Relaxed structures: P-3m1 SrZn2As2(0001) on R-3m KPrS2(0001)

2 cells of SrZn2As2(0001) on 2 of KPrS2(0001), with [11-20] along [1-210]; the film is strained by +0.1% and +0.1% in the plane and +0.0% along its normal. The learned potential PET-MAD placed the film on the substrate, for up to three pairs of terminations. DFT then relaxed up to 6 Å on each side of the interface, with the rest of the substrate held and the rest of the film rigid, and the same atoms of each slab alone.

The interface (16 As, 6 K, 6 Pr, 12 S, 8 Sr and 16 Zn atoms), relaxed in r2SCAN+rVV10:
64
Lattice="4.2073 0 0 0 7.2872 0 0 0 64" pbc="T T F"
K 2.101 3.674 6.864
S 4.205 2.463 8.628
S 2.102 6.048 8.694
Pr 2.1 1.196 10.187
Pr 4.202 4.875 10.27
S 4.205 0.03 11.799
S 2.102 3.614 11.804
K 0 2.429 13.87
K 2.104 6.073 13.87
S 2.104 1.214 15.973
S 0 4.858 15.973
Pr 0 0 17.52
Pr 2.104 3.644 17.52
S 0 2.429 19.067
S 2.104 6.073 19.067
K 2.104 1.214 21.169
K 0 4.858 21.169
S 2.1 3.647 23.31
S 4.204 7.283 23.291
Pr 4.203 2.402 24.846
Pr 2.099 6.104 24.869
S 2.099 1.206 26.448
S 4.202 4.867 26.384
K 2.097 3.675 28.092
Zn 2.092 1.064 30.128
Zn 4.196 4.786 30.408
As 4.196 2.312 30.65
As 2.092 5.972 30.757
Sr 2.092 3.517 32.791
Sr 4.195 7.209 32.793
As 2.091 1.113 34.77
As 4.195 4.758 34.76
Zn 4.195 2.324 35.478
Zn 2.091 5.968 35.478
Zn 2.091 1.11 37.347
Zn 4.195 4.753 37.347
As 4.195 2.324 38.067
As 2.091 5.968 38.067
Sr 2.091 3.539 40.037
Sr 4.195 7.182 40.037
As 2.091 1.11 42.006
As 4.195 4.753 42.006
Zn 4.195 2.324 42.727
Zn 2.091 5.968 42.727
Zn 2.091 1.11 44.595
Zn 4.195 4.753 44.595
As 4.195 2.324 45.316
As 2.091 5.968 45.316
Sr 2.091 3.539 47.285
Sr 4.195 7.182 47.285
As 2.091 1.11 49.255
As 4.195 4.753 49.255
Zn 4.195 2.324 49.975
Zn 2.091 5.968 49.975
Zn 2.091 1.11 51.844
Zn 4.195 4.753 51.844
As 4.195 2.324 52.564
As 2.091 5.968 52.564
Sr 2.091 3.541 54.532
Sr 4.195 7.185 54.532
As 2.088 1.109 56.637
As 4.192 4.753 56.637
Zn 4.192 2.324 56.982
Zn 2.089 5.968 56.982

The strained slab of P-3m1 SrZn2As2(0001) alone (16 As, 8 Sr and 16 Zn atoms), relaxed in r2SCAN+rVV10:
40
Lattice="4.2073 0 0 0 7.2872 0 0 0 40.32" pbc="T T F"
Zn 2.087 1.115 6.839
Zn 4.191 4.758 6.839
As 4.189 2.328 7.189
As 2.085 5.972 7.189
Sr 2.085 3.544 9.293
Sr 4.189 7.187 9.293
As 2.087 1.113 11.263
As 4.191 4.757 11.263
Zn 4.192 2.327 11.977
Zn 2.089 5.971 11.977
Zn 2.089 1.113 13.846
Zn 4.192 4.756 13.846
As 4.192 2.327 14.566
As 2.089 5.971 14.566
Sr 2.089 3.542 16.536
Sr 4.192 7.186 16.536
As 2.089 1.113 18.505
As 4.192 4.756 18.505
Zn 4.192 2.327 19.226
Zn 2.089 5.971 19.226
Zn 2.089 1.113 21.095
Zn 4.192 4.756 21.095
As 4.192 2.327 21.815
As 2.089 5.971 21.815
Sr 2.089 3.542 23.784
Sr 4.192 7.186 23.784
As 2.089 1.113 25.754
As 4.192 4.756 25.754
Zn 4.192 2.327 26.474
Zn 2.089 5.971 26.474
Zn 2.089 1.113 28.343
Zn 4.192 4.756 28.343
As 4.192 2.327 29.063
As 2.089 5.971 29.063
Sr 2.089 3.544 31.031
Sr 4.192 7.188 31.031
As 2.086 1.112 33.136
As 4.189 4.756 33.136
Zn 4.19 2.327 33.481
Zn 2.086 5.971 33.481
